Relaxed structures from a DFT study of these cases:
- a Si dangling bond (backed by one Ge, one O and one Si) with added F near the interface of HfO2/SiO2 on Si0.5Ge0.5(001) strained to Si
- a Si dangling bond (backed by one Ge, one O and one Si) near the interface of HfO2/SiO2 on Si0.5Ge0.5(001) strained to Si

They can include metastable forms and reference structures, such as a clean host or a free molecule. Learned potentials proposed many of the starting structures, and made any amorphous part.

A periodic cell (FGe40H4Hf33O130Si82, net moment 1 μB), relaxed in r2SCAN:
290
Lattice="10.8885 0 0 0 10.8885 0 1.0953 -0.3708 38.3968" pbc="T T T"
O 8.299 8.137 0.03
Si 4.025 3.883 0.142
Si 9.45 9.284 0.121
Si 1.965 7.07 0.229
Si 4.028 9.453 0.209
Si 1.589 1.756 0.253
Si 7.191 6.985 0.321
Si 7.479 1.819 0.415
Si 9.113 3.625 0.418
Si 0.196 8.125 1.417
Si 2.825 0.11 1.472
Si 5.64 2.778 1.515
Ge 5.592 8.245 1.517
Si 8.474 0.056 1.559
Si 8.281 5.422 1.643
Si 3.019 5.505 1.566
Ge 0.066 2.805 1.664
Si 4.242 1.42 2.869
Si 9.725 6.808 2.882
Ge 1.532 9.537 2.866
Ge 7.004 9.625 2.927
Ge 1.538 4.215 2.962
Ge 4.31 6.858 3.016
Ge 9.746 1.331 3.104
Ge 6.925 4.102 3.052
Si 5.565 0.071 4.294
Si 2.912 2.766 4.284
Si 10.992 5.5 4.344
Si 2.91 8.242 4.334
Si 8.381 8.187 4.266
Ge 0.258 -0.032 4.45
Si 8.349 2.745 4.416
Ge 5.636 5.505 4.483
Ge 1.484 6.867 5.669
Si 4.27 9.598 5.727
Ge 1.626 1.431 5.799
Ge 6.958 1.374 5.753
Ge 4.189 4.109 5.783
Si 9.716 4.106 5.787
Ge 7.09 6.881 5.807
Ge 9.659 9.52 5.778
Si 2.807 5.523 7.071
Si 5.656 8.278 7.095
Si 2.953 0.023 7.184
Si 8.346 0.043 7.168
Ge 5.599 2.748 7.193
Si 11.074 2.753 7.187
Si 8.407 5.462 7.205
Ge 11.063 8.183 7.2
Si 3.854 7.289 8.13
Ge 4.271 1.373 8.638
Si 9.708 1.376 8.562
Ge 1.586 4.134 8.574
Ge 7.058 4.062 8.602
Ge 7.031 9.548 8.588
Ge 1.519 9.618 8.6
Ge 9.717 6.811 8.651
F 4.685 5.99 9.398
Ge 5.689 0.025 10.044
Si 10.976 0.011 9.989
Si 8.383 2.675 10
Si 2.973 2.806 10.007
Si 8.37 8.192 10.035
Si 2.883 8.268 9.995
Ge 11.103 5.444 10.065
Si 5.846 5.17 10.293
Ge 1.57 1.366 11.254
Ge 9.662 4.064 11.428
Ge 1.628 6.845 11.436
Ge 4.32 9.517 11.425
Ge 7.064 1.36 11.525
Ge 7.054 6.807 11.472
Si 9.697 9.525 11.466
Si 4.335 3.97 11.594
Si 2.957 0.084 12.674
Ge 11.073 2.628 12.728
Si 3.013 5.487 12.834
Si 11.084 8.169 12.822
Si 8.357 -0.08 12.942
Si 8.376 5.451 12.884
Ge 5.673 8.155 12.932
Si 5.675 2.646 12.994
Ge 1.581 4.06 14.034
Ge 1.639 9.6 14.054
Si 4.264 1.255 14.245
Si 9.75 6.813 14.226
Ge 9.763 1.273 14.273
Ge 7.008 4.104 14.356
Ge 4.222 6.85 14.399
Ge 7.042 9.5 14.503
Si 2.654 2.494 15.405
Si 10.953 5.205 15.399
Si 0.56 0.178 15.534
Si 8.746 2.966 15.53
Si 3.267 8.751 15.556
Si 5.064 10.375 15.584
Si 5.863 5.752 15.676
Si 8.277 7.817 15.794
O 1.565 1.397 15.951
O 9.869 4.085 15.99
O 7.074 6.76 16.102
H 0.831 5.829 16.498
O 3.098 3.303 16.744
O 8.202 2.198 16.862
O 11.219 10.251 16.941
H 5.311 -0.054 16.981
O 2.489 8.638 17.025
O 5.132 5.407 17.086
O 8.952 8.064 17.278
Si 1.302 9.348 17.897
Si 2.621 3.358 18.291
O 6.506 3.553 18.251
O 10.059 5.892 18.332
Si 7.887 2.715 18.362
O 1.098 3.958 18.408
Si 5.334 4.641 18.484
Si 9.812 7.482 18.536
O 11.246 8.229 18.582
O 2.709 1.871 18.895
O 9.259 3.455 18.853
O 3.849 4.188 18.985
Si 10.538 4.479 18.989
O 1.997 10.236 19.056
O 7.47 1.492 19.305
O 5.959 5.577 19.646
Si 2.1 0.748 19.868
O 9.019 7.726 19.959
O 0.599 1.276 20.226
O 6.696 10.064 20.316
Si 7.561 0.537 20.591
O 10.768 4.737 20.558
O 9.159 0.255 20.765
O 2.967 0.582 21.215
Si 6.415 5.186 21.153
Si 10.418 1.033 21.387
O 7.861 4.528 21.409
Si 9.225 7.989 21.553
Hf 6.027 8.799 21.651
O 5.315 4.149 21.78
O 6.414 6.66 21.851
O 10.4 8.95 21.9
O 7.11 1.204 21.982
O 3.285 5.755 21.993
O 10.058 2.417 22.23
Hf 9.748 4.465 22.161
O 4.172 8.23 22.203
O 9.351 6.58 22.409
O 7.89 8.573 22.387
O 2.876 3.142 22.504
Si 3.916 4.363 22.528
O 1.576 7.691 22.478
O 11.066 0.277 22.668
Si 3.041 7.183 22.696
O 5.416 10.28 22.908
Hf 3.176 1.034 23.129
Hf 0.718 9.23 23.449
O 11.32 4.816 23.476
O 2.608 9.951 23.618
Hf 7.614 6.642 23.668
Hf 6.605 0.85 23.87
O 4.933 1.963 23.914
O 1.613 1.811 24.065
O 6.498 5.013 24.145
O 3.865 4.601 24.184
Hf 10.459 1.537 24.29
O 8.434 1.985 24.334
O 8.888 4.868 24.28
O 3.375 7.209 24.372
O 5.907 7.623 24.365
Hf 1.87 3.827 24.504
Hf 4.462 9.195 24.455
O 11.49 7.827 24.986
Hf 10.458 6.033 25.064
O 8.762 7.459 25.117
O 10.656 10.597 25.06
O 6.243 10.15 25.222
Hf 7.529 3.61 25.337
Hf 5.067 5.928 25.309
O 3.74 0.341 25.378
O 11.023 3.076 25.585
O 1.407 5.481 25.797
O 6.608 1.673 25.877
Hf 4.569 2.205 26.05
O 2.742 3.009 26.227
O 5.614 4.015 26.254
Hf 2.182 7.319 26.336
O 3.74 8.776 26.357
O 6.727 6.275 26.645
O 3.787 6.028 26.832
O 9.816 5.996 26.936
O 8.623 9.773 26.85
Hf 6.839 -0.243 27.088
Hf 8.323 7.591 27.111
Hf 10.543 10.419 27.115
O 1.475 0.776 27.168
O 8.023 3.761 27.228
O 1.304 9.121 27.191
Hf 3.04 10.477 27.227
O 9.945 1.453 27.353
Hf 0.962 2.716 27.484
O 4.715 0.889 27.674
O 6.515 8.814 27.878
Hf 6.534 4.918 28.214
O 9.997 7.95 28.342
O 1.971 6.907 28.395
O 7.29 1.135 28.518
O 10.413 3.915 28.525
O 2.264 3.794 28.641
Hf 8.9 2.497 28.699
O 4.928 3.669 28.77
Hf 3.403 5.473 28.816
O 8.046 6.177 28.87
Hf 9.978 5.856 29.075
O 5.249 6.387 29.17
O 2.791 9.727 29.187
O 10.641 10.337 29.197
Hf 0.857 8.515 29.301
Hf 5.621 1.884 29.526
O 0.946 1.869 29.663
O 7.321 3.473 29.722
Hf 5.787 8.328 29.709
O 5.433 10.487 29.978
O 3.751 1.511 30.213
O 11.092 6.94 30.435
Hf 2.377 2.971 30.521
O 9.302 1.887 30.594
O 2.929 5.115 30.701
O 7.406 8.209 30.683
Hf 3.63 10.367 30.838
Hf 10.92 0.494 30.906
O 9.557 4.675 31.05
O 4.42 8.472 31.202
O 0.938 9.366 31.208
O 5.868 2.513 31.554
Hf 7.949 3.25 31.712
O 1.967 0.864 31.916
O 1.072 3.693 31.967
Si 10.594 4.51 32.269
Si 7.73 8.408 32.253
O 3.516 3.382 32.39
O 7.088 4.936 32.378
O 9.189 7.845 32.521
Hf 11.182 7.873 32.462
O 9.898 0.098 32.595
O 2.41 7.217 32.575
O 7.479 9.956 32.624
Si 4.85 2.606 32.83
Hf 2.53 5.189 32.777
O 7.82 1.709 32.94
O 11.251 5.817 32.94
O 3.231 9.843 33.011
O 6.513 7.596 33.063
Si 8.422 0.251 33.236
O 4.282 1.121 33.199
Si 2.768 0.481 33.305
O 4.738 5.947 33.251
Hf 4.073 7.957 33.272
O 9.768 3.59 33.363
Si 6.388 5.942 33.396
O 5.458 3.329 34.159
O 11.214 8.732 34.247
O 1.939 0.784 34.619
O 2.454 5.205 34.737
O 7.202 5.843 34.806
O 8.27 0.072 34.858
Si 9.991 3.441 35.027
O 3.433 7.621 35.129
O 11.518 2.888 35.365
O 9.274 7.477 35.548
O 8.794 2.519 35.561
O 3.496 2.554 35.63
O 9.657 4.924 35.56
Si 1.967 1.966 35.741
Si 5.123 2.813 35.688
Si 10.771 8.15 35.678
O 6.202 1.58 35.827
Si 8.504 6.067 35.764
Si 2.456 6.46 35.755
Si 7.815 1.251 35.865
O 11.837 6.989 36.041
O 5.453 3.818 36.931
O 10.826 9.23 36.922
O 1.877 1.27 37.201
O 2.881 5.893 37.219
O 7.886 5.984 37.263
O 8.151 0.788 37.366
H 5.733 9.629 37.364
H 10.691 3.663 37.482
O 4.006 7.961 38.185
O 3.932 2.399 38.38

A periodic cell (FGe40H4Hf33O130Si82, net moment 1 μB), relaxed in r2SCAN:
290
Lattice="10.8885 0 0 0 10.8885 0 1.0953 -0.3708 38.3968" pbc="T T T"
O 8.316 8.118 0.04
Si 4.041 3.865 0.147
Si 9.463 9.268 0.128
Si 1.973 7.053 0.234
Si 4.04 9.436 0.216
Si 1.605 1.741 0.256
Si 7.215 6.961 0.331
Si 7.489 1.805 0.422
Si 9.127 3.614 0.429
Si 0.205 8.11 1.432
Si 2.839 0.094 1.485
Si 5.651 2.756 1.532
Ge 5.606 8.219 1.517
Si 8.481 0.038 1.564
Si 3.033 5.488 1.57
Ge 0.085 2.797 1.667
Si 8.31 5.407 1.67
Si 4.257 1.391 2.896
Si 9.759 6.79 2.92
Ge 1.542 9.523 2.873
Ge 7.018 9.591 2.927
Ge 1.564 4.195 2.969
Ge 4.321 6.842 3.02
Ge 9.761 1.318 3.094
Ge 6.93 4.092 3.058
Si 5.588 0.025 4.315
Si 2.931 2.754 4.312
Si 8.385 8.165 4.295
Si 8.363 2.729 4.411
Si 0.17 5.492 4.384
Si 2.919 8.226 4.35
Ge 5.631 5.482 4.5
Ge 0.265 10.844 4.455
Ge 6.988 1.333 5.734
Ge 1.565 6.838 5.736
Si 4.274 9.571 5.746
Ge 1.621 1.417 5.807
Ge 4.201 4.092 5.817
Si 9.735 4.098 5.766
Ge 7.066 6.875 5.826
Ge 9.683 9.499 5.785
Si 2.962 0.019 7.198
Si 8.363 0.021 7.178
Ge 5.671 2.719 7.186
Si 11.054 2.74 7.19
Si 2.895 5.537 7.208
Si 8.434 5.457 7.185
Si 5.625 8.247 7.172
Ge 11.086 8.164 7.215
Ge 4.272 1.38 8.631
Si 9.707 1.358 8.568
Ge 1.54 4.111 8.577
Ge 7.089 4.109 8.589
Ge 9.702 6.825 8.649
Si 4.27 6.924 8.558
Ge 7.037 9.546 8.591
Ge 1.562 9.574 8.604
F 4.371 4.271 8.842
Si 5.45 5.319 9.866
Si 10.987 -0.029 9.98
Si 8.376 2.693 9.99
Si 2.941 2.808 10.037
Si 2.943 8.213 9.993
Ge 5.677 0.024 10.051
Ge 11.076 5.443 10.072
Si 8.325 8.168 10.068
Ge 1.539 1.352 11.238
Ge 6.886 6.713 11.308
Ge 9.631 4.076 11.429
Ge 1.606 6.852 11.431
Ge 4.311 9.521 11.433
Si 9.669 9.525 11.446
Ge 7.034 1.4 11.508
Si 4.292 4.1 11.554
Si 2.918 0.086 12.68
Ge 11.053 2.631 12.73
Si 8.273 5.481 12.819
Si 11.055 8.181 12.811
Si 8.334 -0.053 12.924
Si 5.631 2.735 12.937
Si 2.966 5.514 12.874
Ge 5.694 8.136 12.903
Ge 1.538 4.073 14.045
Ge 1.613 9.596 14.058
Si 4.246 1.302 14.19
Si 9.684 6.811 14.166
Ge 9.741 1.285 14.269
Ge 6.977 4.125 14.339
Ge 4.21 6.891 14.392
Ge 7.024 9.512 14.477
Si 2.635 2.508 15.396
Si 10.887 5.221 15.374
Si 0.543 0.187 15.538
Si 8.705 2.978 15.523
Si 5.056 10.429 15.544
Si 3.264 8.787 15.558
Si 5.842 5.776 15.674
Si 8.261 7.831 15.778
O 1.563 1.397 15.943
O 9.815 4.106 15.991
O 7.057 6.779 16.101
H 0.753 5.883 16.461
O 3.1 3.3 16.738
H 5.313 0.013 16.935
O 8.173 2.202 16.857
O 11.209 10.267 16.949
O 2.497 8.673 17.033
O 5.117 5.428 17.088
O 8.957 8.064 17.257
Si 1.296 9.363 17.901
O 6.5 3.575 18.248
Si 2.616 3.364 18.283
O 10.051 5.897 18.335
Si 7.874 2.726 18.358
O 1.092 3.965 18.389
Si 5.323 4.657 18.481
Si 9.809 7.488 18.524
O 11.245 8.231 18.573
O 9.254 3.456 18.843
O 2.702 1.879 18.893
O 3.839 4.197 18.98
Si 10.532 4.48 18.98
O 1.979 10.245 19.071
O 7.452 1.512 19.311
O 5.946 5.59 19.649
Si 2.094 0.762 19.873
O 9.015 7.739 19.949
O 0.598 1.298 20.235
O 6.693 10.074 20.316
Si 7.556 0.549 20.59
O 10.768 4.728 20.551
O 9.156 0.269 20.757
O 2.966 0.594 21.217
Si 6.413 5.193 21.15
Si 10.412 1.043 21.389
O 7.861 4.536 21.403
Si 9.224 7.995 21.544
Hf 6.028 8.805 21.649
O 5.317 4.153 21.781
O 6.414 6.666 21.852
O 10.402 8.952 21.895
O 7.111 1.209 21.987
O 3.287 5.76 21.994
O 10.052 2.424 22.237
Hf 9.749 4.471 22.156
O 4.174 8.236 22.21
O 9.35 6.585 22.4
O 7.891 8.579 22.382
O 2.878 3.147 22.508
Si 3.919 4.368 22.529
O 1.577 7.695 22.479
O 11.055 0.28 22.669
Si 3.042 7.187 22.698
O 5.417 10.284 22.909
Hf 3.179 1.038 23.13
Hf 0.717 9.234 23.446
O 11.321 4.821 23.473
O 2.606 9.957 23.618
Hf 7.616 6.646 23.664
Hf 6.606 0.853 23.872
O 4.934 1.967 23.918
O 1.612 1.814 24.063
O 6.501 5.017 24.147
O 3.868 4.607 24.185
Hf 10.459 1.54 24.291
O 8.434 1.987 24.339
O 8.889 4.872 24.278
O 3.376 7.212 24.373
O 5.91 7.625 24.368
Hf 1.872 3.83 24.501
Hf 4.464 9.197 24.454
O 11.492 7.83 24.985
Hf 10.46 6.035 25.063
O 8.764 7.461 25.116
O 10.659 10.6 25.061
O 6.246 10.15 25.224
Hf 7.532 3.613 25.338
Hf 5.07 5.931 25.311
O 3.743 0.342 25.38
O 11.025 3.08 25.585
O 1.41 5.483 25.795
O 6.61 1.675 25.881
Hf 4.572 2.206 26.053
O 2.744 3.011 26.225
O 5.618 4.017 26.256
Hf 2.184 7.321 26.335
O 3.744 8.777 26.357
O 6.731 6.274 26.647
O 3.79 6.029 26.834
O 9.819 5.997 26.936
O 8.628 9.773 26.852
Hf 6.842 -0.244 27.088
Hf 8.327 7.59 27.111
Hf 10.548 10.42 27.115
O 1.481 0.777 27.171
O 8.027 3.76 27.23
O 1.307 9.121 27.193
Hf 3.046 10.477 27.228
O 9.951 1.454 27.354
Hf 0.966 2.717 27.482
O 4.719 0.888 27.677
O 6.522 8.812 27.881
Hf 6.538 4.917 28.215
O 10.001 7.948 28.345
O 1.973 6.906 28.396
O 7.296 1.133 28.52
O 10.419 3.915 28.526
O 2.269 3.793 28.642
Hf 8.905 2.496 28.7
O 4.933 3.664 28.772
Hf 3.406 5.474 28.815
O 8.051 6.174 28.873
Hf 9.983 5.855 29.076
O 5.253 6.385 29.171
O 2.796 9.723 29.189
O 10.647 10.336 29.198
Hf 0.861 8.513 29.302
Hf 5.628 1.882 29.528
O 0.954 1.868 29.667
O 7.327 3.471 29.725
Hf 5.795 8.324 29.711
O 5.44 10.481 29.98
O 3.759 1.506 30.218
O 11.097 6.938 30.437
Hf 2.387 2.969 30.52
O 9.308 1.884 30.595
O 2.937 5.113 30.702
O 7.412 8.203 30.688
Hf 3.637 10.362 30.839
Hf 10.928 0.492 30.907
O 9.564 4.67 31.054
O 4.428 8.466 31.205
O 0.945 9.362 31.21
O 5.877 2.508 31.558
Hf 7.957 3.244 31.715
O 1.975 0.858 31.92
O 1.082 3.689 31.968
Si 10.603 4.503 32.271
Si 7.738 8.403 32.258
O 3.526 3.379 32.392
O 7.101 4.93 32.389
O 9.198 7.841 32.526
Hf 11.19 7.868 32.463
O 9.907 0.094 32.597
O 2.419 7.213 32.58
O 7.488 9.951 32.628
Si 4.859 2.602 32.833
Hf 2.539 5.184 32.778
O 7.828 1.705 32.945
O 11.26 5.812 32.942
O 3.242 9.838 33.014
O 6.524 7.591 33.072
Si 8.432 0.246 33.238
O 4.291 1.117 33.203
Si 2.777 0.475 33.307
O 4.749 5.942 33.257
Hf 4.082 7.951 33.275
O 9.784 3.579 33.365
Si 6.399 5.937 33.405
O 5.466 3.324 34.164
O 11.221 8.723 34.252
O 1.95 0.776 34.623
O 2.464 5.197 34.739
O 7.211 5.838 34.818
O 8.284 0.065 34.862
Si 10.005 3.431 35.028
O 3.443 7.614 35.134
O 11.53 2.877 35.374
O 3.508 2.545 35.638
O 8.806 2.513 35.565
O 9.673 4.916 35.558
O 9.283 7.467 35.559
Si 1.98 1.955 35.747
Si 5.135 2.802 35.691
Si 10.781 8.139 35.683
O 6.214 1.569 35.828
Si 8.518 6.054 35.771
Si 2.467 6.451 35.757
Si 7.827 1.244 35.868
O 11.848 6.979 36.045
O 5.47 3.803 36.938
O 10.838 9.217 36.93
O 1.893 1.255 37.205
O 2.891 5.882 37.222
O 7.914 5.954 37.275
O 8.16 0.783 37.37
H 5.737 9.613 37.368
H 10.692 3.661 37.49
O 4.013 7.946 38.199
O 3.951 2.379 38.385

A periodic cell (FGe40H4Hf33O130Si82, charge -1), relaxed in r2SCAN:
290
Lattice="10.8885 0 0 0 10.8885 0 1.0953 -0.3708 38.3968" pbc="T T T"
O 8.308 8.13 -0.002
Si 4.026 3.886 0.144
Si 9.451 9.284 0.126
Si 1.973 7.079 0.239
Si 4.033 9.455 0.215
Si 1.597 1.758 0.255
Si 7.192 6.99 0.322
Si 7.479 1.818 0.427
Si 9.114 3.622 0.421
Si 0.203 8.133 1.421
Si 2.83 0.113 1.476
Si 5.64 2.784 1.518
Ge 5.598 8.249 1.523
Si 8.476 0.053 1.565
Si 8.279 5.423 1.637
Si 3.022 5.508 1.572
Ge 0.072 2.806 1.663
Si 4.245 1.431 2.87
Si 9.722 6.813 2.87
Ge 1.542 9.54 2.877
Ge 7.002 9.634 2.937
Ge 1.536 4.219 2.965
Ge 4.314 6.862 3.024
Ge 9.754 1.329 3.108
Ge 6.928 4.105 3.058
Si 5.534 0.055 4.299
Si 2.919 2.779 4.286
Si 10.972 5.498 4.336
Si 8.393 8.196 4.258
Si 8.347 2.737 4.421
Si 2.907 8.234 4.35
Ge 0.272 -0.021 4.463
Ge 5.647 5.511 4.494
Ge 6.948 1.36 5.746
Ge 1.478 6.838 5.667
Ge 1.651 1.439 5.817
Ge 4.192 4.118 5.795
Si 9.719 4.094 5.793
Ge 7.13 6.88 5.804
Ge 9.667 9.523 5.783
Si 4.269 9.557 5.773
Si 2.85 5.56 7.089
Si 5.715 8.265 7.097
Si 2.952 -0.002 7.195
Si 8.355 0.055 7.166
Ge 5.601 2.743 7.189
Si 0.204 2.765 7.192
Si 8.417 5.452 7.209
Ge 11.076 8.185 7.198
Si 3.661 7.593 7.861
Ge 4.267 1.368 8.634
Si 9.695 1.411 8.559
Ge 7.019 4.095 8.606
Ge 1.618 4.153 8.571
Ge 1.497 9.634 8.624
Ge 7.056 9.551 8.589
Ge 9.723 6.815 8.65
F 4.569 5.986 9.531
Ge 5.691 0.018 10.041
Si 10.937 0.03 9.996
Si 8.359 2.705 9.992
Si 2.977 2.801 10.013
Si 8.374 8.19 10.043
Si 2.903 8.26 9.963
Ge 11.12 5.452 10.062
Si 5.771 5.196 10.281
Ge 1.565 1.361 11.251
Ge 9.668 4.07 11.418
Ge 1.655 6.853 11.427
Ge 4.314 9.505 11.417
Ge 7.068 1.357 11.519
Ge 7.045 6.795 11.459
Si 9.694 9.524 11.476
Si 4.341 3.938 11.616
Si 2.959 0.078 12.667
Ge 11.074 2.63 12.722
Si 3.017 5.473 12.831
Si 11.095 8.165 12.814
Si 8.355 -0.083 12.946
Si 8.377 5.454 12.871
Ge 5.677 8.153 12.925
Si 5.681 2.624 13.006
Ge 1.577 4.061 14.037
Ge 1.641 9.598 14.055
Si 9.748 6.816 14.218
Si 4.261 1.244 14.25
Ge 9.764 1.276 14.271
Ge 7.014 4.104 14.345
Ge 4.225 6.844 14.393
Ge 7.035 9.501 14.504
Si 2.651 2.49 15.4
Si 10.949 5.209 15.395
Si 0.562 0.179 15.532
Si 8.749 2.975 15.522
Si 3.267 8.742 15.553
Si 5.056 10.366 15.591
Si 5.87 5.751 15.665
Si 8.273 7.818 15.785
O 1.566 1.397 15.969
O 9.87 4.09 16.008
O 7.077 6.756 16.117
H 0.821 5.835 16.5
O 3.104 3.297 16.746
O 8.197 2.212 16.861
O 11.219 10.253 16.947
H 5.3 -0.068 16.992
O 2.488 8.627 17.031
O 5.146 5.391 17.083
O 8.95 8.063 17.28
Si 1.302 9.344 17.891
Si 2.626 3.357 18.286
O 6.506 3.544 18.299
O 10.058 5.894 18.348
Si 7.893 2.713 18.361
O 1.102 3.955 18.415
Si 5.334 4.639 18.483
Si 9.811 7.485 18.531
O 11.243 8.233 18.594
O 2.713 1.874 18.906
O 9.263 3.451 18.868
O 3.848 4.19 18.99
Si 10.541 4.476 18.985
O 1.998 10.23 19.06
O 7.495 1.477 19.3
O 5.949 5.586 19.65
Si 2.099 0.744 19.862
O 9.019 7.727 19.964
O 0.598 1.271 20.227
O 6.7 10.059 20.32
Si 7.567 0.534 20.589
O 10.773 4.73 20.561
O 9.16 0.242 20.79
Si 6.412 5.183 21.149
O 2.962 0.579 21.217
Si 10.423 1.027 21.39
O 7.859 4.529 21.415
Si 9.224 7.984 21.553
Hf 6.029 8.79 21.645
O 5.315 4.145 21.782
O 6.411 6.654 21.858
O 10.394 8.946 21.918
O 7.104 1.206 21.977
O 3.284 5.752 21.996
O 10.061 2.411 22.236
Hf 9.749 4.461 22.154
O 4.174 8.227 22.213
O 9.352 6.575 22.413
O 7.887 8.564 22.39
O 2.873 3.14 22.506
Si 3.915 4.359 22.527
O 1.576 7.688 22.483
O 11.079 0.276 22.672
Si 3.041 7.18 22.7
O 5.423 10.271 22.906
Hf 3.172 1.03 23.125
O 11.318 4.812 23.478
Hf 0.719 9.228 23.454
O 2.611 9.948 23.622
Hf 7.614 6.634 23.667
Hf 6.605 0.847 23.863
O 4.931 1.957 23.91
O 1.615 1.809 24.071
O 6.497 5.006 24.148
O 3.866 4.597 24.184
Hf 10.461 1.535 24.291
O 8.434 1.979 24.335
O 8.887 4.864 24.286
O 3.375 7.203 24.375
O 5.908 7.615 24.372
Hf 1.87 3.825 24.505
Hf 4.466 9.19 24.454
O 11.49 7.825 24.99
Hf 10.457 6.031 25.064
O 8.761 7.456 25.118
O 10.655 10.594 25.061
O 6.245 10.147 25.221
Hf 7.53 3.605 25.338
Hf 5.067 5.922 25.311
O 3.742 0.337 25.381
O 11.023 3.072 25.587
O 1.407 5.478 25.798
O 6.607 1.67 25.874
Hf 4.569 2.199 26.047
O 2.743 3.007 26.229
O 5.615 4.01 26.257
Hf 2.184 7.316 26.339
O 3.742 8.773 26.357
O 6.728 6.271 26.647
O 3.788 6.023 26.834
O 9.817 5.995 26.937
O 8.623 9.771 26.851
Hf 6.839 -0.243 27.086
Hf 8.323 7.588 27.112
Hf 10.543 10.416 27.118
O 1.477 0.772 27.167
O 8.024 3.759 27.228
O 1.306 9.119 27.192
Hf 3.042 10.474 27.228
O 9.946 1.449 27.354
Hf 0.964 2.712 27.487
O 4.717 0.887 27.673
O 6.512 8.815 27.876
Hf 6.537 4.916 28.217
O 9.999 7.951 28.341
O 1.977 6.908 28.396
O 7.291 1.135 28.516
O 10.415 3.914 28.522
O 2.265 3.794 28.641
Hf 8.903 2.495 28.701
O 4.93 3.671 28.775
Hf 3.407 5.47 28.82
O 8.048 6.177 28.871
Hf 9.98 5.854 29.078
O 5.253 6.388 29.17
O 2.792 9.729 29.19
O 10.643 10.336 29.197
Hf 0.859 8.513 29.304
Hf 5.623 1.884 29.53
O 0.948 1.868 29.659
O 7.326 3.473 29.721
Hf 5.786 8.33 29.709
O 5.438 10.492 29.981
O 3.75 1.513 30.207
O 11.097 6.935 30.43
Hf 2.377 2.972 30.523
O 9.306 1.887 30.592
O 2.929 5.112 30.701
O 7.406 8.211 30.678
Hf 3.634 10.371 30.842
Hf 10.923 0.492 30.909
O 9.561 4.676 31.045
O 4.419 8.474 31.197
O 0.935 9.363 31.208
O 5.867 2.516 31.551
Hf 7.951 3.251 31.717
O 1.967 0.862 31.911
O 1.07 3.69 31.966
Si 10.593 4.508 32.269
Si 7.732 8.405 32.251
O 3.516 3.379 32.388
O 7.085 4.938 32.368
O 9.191 7.838 32.508
Hf 11.185 7.873 32.471
O 9.897 0.1 32.593
O 2.411 7.215 32.572
O 7.484 9.952 32.622
Si 4.85 2.605 32.831
Hf 2.531 5.187 32.786
O 7.816 1.703 32.927
O 11.253 5.815 32.938
O 3.227 9.841 33.005
O 6.513 7.594 33.057
Si 8.422 0.249 33.239
O 4.283 1.113 33.18
O 4.738 5.947 33.247
Si 2.767 0.48 33.304
Hf 4.072 7.955 33.278
O 9.761 3.591 33.356
Si 6.389 5.94 33.395
O 5.461 3.327 34.155
O 11.208 8.739 34.243
O 1.937 0.784 34.613
O 2.459 5.209 34.738
O 7.204 5.841 34.798
O 8.266 0.074 34.857
Si 9.989 3.442 35.03
O 3.431 7.622 35.123
O 11.518 2.887 35.347
O 8.786 2.519 35.545
O 9.655 4.928 35.549
O 9.271 7.479 35.528
O 3.495 2.555 35.605
Si 1.968 1.966 35.742
Si 5.122 2.815 35.692
Si 10.765 8.155 35.681
O 6.199 1.578 35.818
Si 8.503 6.07 35.767
Si 2.455 6.462 35.764
Si 7.812 1.251 35.873
O 11.832 6.987 36.019
O 5.452 3.826 36.921
O 10.829 9.233 36.917
O 1.881 1.27 37.194
O 2.877 5.901 37.222
O 7.881 5.99 37.256
O 8.155 0.792 37.366
H 5.736 9.632 37.367
H 10.676 3.645 37.472
O 4.017 7.96 38.168
O 3.936 2.4 38.346
